Relaxed point defects in Pb5ZrHf4O15 (R3c)

Each is one defect in a periodic cell, named by the atoms that it adds and removes. Nearby atoms may have rearranged, and its site needn't be the most stable one. Unless it was free, the lattice is the bulk crystal's, which may come from another functional.

One O vacancy (Hf24O89Pb30Zr6), relaxed in r2SCAN:
149
Lattice="-8.7748 -5.0661 0 -8.7748 5.0661 0 -2.9249 -1.6887 -24.1467" pbc="T T T"
Zr -8.813 -1.512 -24.038
Zr -11.66 -6.731 -23.923
Zr -14.664 -1.68 -23.924
O -14.48 -3.477 -22.962
O -4.54 -0.93 -22.973
O -13.137 -0.693 -22.961
O -10.248 -5.655 -22.916
O -10.346 -1.024 -22.858
O -7.336 -0.734 -22.901
O -11.466 1.605 -22.943
O -16.211 -0.962 -22.833
Pb -6.177 -3.292 -22.529
Pb -11.671 -3.287 -22.423
Pb -8.765 1.609 -22.371
Hf -17.58 -0.112 -21.462
Hf -11.738 0.018 -21.52
Hf -5.822 -0.009 -21.527
O -10.177 -3.964 -20.567
O -15.986 0.775 -20.554
O -13.004 -4.347 -20.522
O -17.768 -1.792 -20.486
O -11.907 -1.77 -20.534
O -6.02 -1.778 -20.547
O -10.06 0.702 -20.549
O -7.278 1.039 -20.533
O -13.065 1.009 -20.398
Pb -14.586 -1.738 -19.977
Pb -8.791 -1.74 -20.022
Pb -11.784 3.283 -19.983
Hf -11.696 -3.409 -19.124
Hf -8.783 1.641 -19.089
Hf -14.64 1.661 -19.142
O -11.496 -5.159 -18.124
O -13.317 -2.662 -18.132
O -7.484 -2.68 -18.118
O -16.129 -2.368 -18.11
O -10.275 -2.34 -18.129
O -4.464 -2.309 -18.114
O -14.487 -0.094 -18.12
O -8.587 -0.097 -18.099
O -10.438 2.346 -18.128
Pb -5.863 -0.054 -17.584
Pb -17.535 -0.01 -17.573
Pb -11.717 -0.035 -17.597
Hf -14.639 -1.713 -16.704
Hf -8.785 -1.711 -16.711
Hf -11.703 3.362 -16.709
O -14.83 -3.47 -15.704
O -8.989 -3.48 -15.717
O -18.85 -1.013 -15.711
O -13.014 -1 -15.709
O -7.15 -1.008 -15.713
O -16.062 -0.656 -15.707
O -10.213 -0.655 -15.712
O -4.353 -0.648 -15.709
O -11.924 1.599 -15.714
Pb -11.716 -3.391 -15.168
Pb -14.625 1.674 -15.174
Pb -8.785 1.672 -15.166
Hf -17.559 -0.014 -14.297
Hf -11.709 -0.013 -14.307
Hf -5.858 -0.013 -14.301
O -10.418 -4.392 -13.302
O -13.219 -4.015 -13.3
O -7.371 -4.013 -13.302
O -17.337 -1.775 -13.303
O -11.496 -1.772 -13.305
O -5.635 -1.776 -13.306
O -13.341 0.672 -13.299
O -7.492 0.667 -13.299
O -10.295 1.055 -13.306
Pb -14.627 -1.691 -12.765
Pb -8.783 -1.693 -12.763
Pb -11.711 3.37 -12.765
Zr -11.709 -3.384 -11.869
Zr -14.634 1.682 -11.871
Zr -8.783 1.682 -11.868
O -10.068 -2.687 -10.87
O -13.136 -2.311 -10.872
O -7.288 -2.31 -10.878
O -14.852 -0.093 -10.876
O -9.005 -0.093 -10.875
O -3.151 -0.092 -10.873
O -12.992 2.377 -10.87
O -7.141 2.373 -10.867
O -10.21 2.753 -10.874
Pb -8.784 -5.066 -10.341
Pb -11.711 0.002 -10.342
Pb -5.862 -0.001 -10.345
Hf -14.633 -1.69 -9.458
Hf -8.785 -1.689 -9.458
Hf -2.932 -1.69 -9.459
O -8.582 -3.456 -8.468
O -16.261 -0.983 -8.463
O -10.413 -0.988 -8.456
O -4.559 -0.989 -8.459
O -13.207 -0.627 -8.467
O -7.353 -0.634 -8.47
O -1.506 -0.633 -8.462
O -11.498 1.61 -8.467
O -5.65 1.611 -8.463
Pb -11.705 -3.371 -7.931
Pb -5.855 -3.378 -7.926
Pb -8.786 1.695 -7.926
Hf -8.779 -5.058 -7.052
Hf -11.708 0.008 -7.05
Hf -5.855 0.001 -7.058
O -10.211 -4.003 -6.06
O -11.919 -1.757 -6.058
O -15.929 0.719 -6.058
O -7.291 1.041 -6.058
O -13.139 1.07 -6.066
O -8.971 3.305 -6.06
O -6.062 -1.758 -6.05
O -10.09 0.723 -6.048
O -4.235 0.702 -6.044
Pb -14.642 -1.679 -5.533
Pb -8.769 -1.673 -5.522
Pb -2.928 -1.682 -5.532
Hf -11.698 -3.354 -4.649
Hf -5.854 -3.36 -4.636
Hf -8.774 1.703 -4.641
O -7.496 -2.66 -3.657
O -4.407 -2.315 -3.668
O -14.44 -0.084 -3.684
O -7.329 2.735 -3.665
O -13.343 -2.689 -3.641
O -10.288 -2.296 -3.645
O -8.581 -0.061 -3.638
O -2.739 -0.051 -3.644
O -10.386 2.422 -3.631
Pb -5.788 0.098 -3.187
Pb -8.768 -5.039 -3.086
Pb -11.671 0.005 -3.076
Hf -2.928 -1.658 -2.252
Hf -8.757 -1.66 -2.236
Hf -14.63 -1.604 -2.241
O -16.122 -0.685 -1.256
O -4.383 -0.623 -1.282
O -6.052 1.657 -1.266
O -9.023 -3.436 -1.238
O -12.995 -0.954 -1.245
O -7.179 -0.969 -1.18
O -10.228 -0.661 -1.245
O -11.837 1.673 -1.177
O -10.094 4.09 -1.206
Pb -11.561 -3.321 -0.713
Pb -8.942 1.809 -0.705
Pb -5.773 -3.027 -0.559
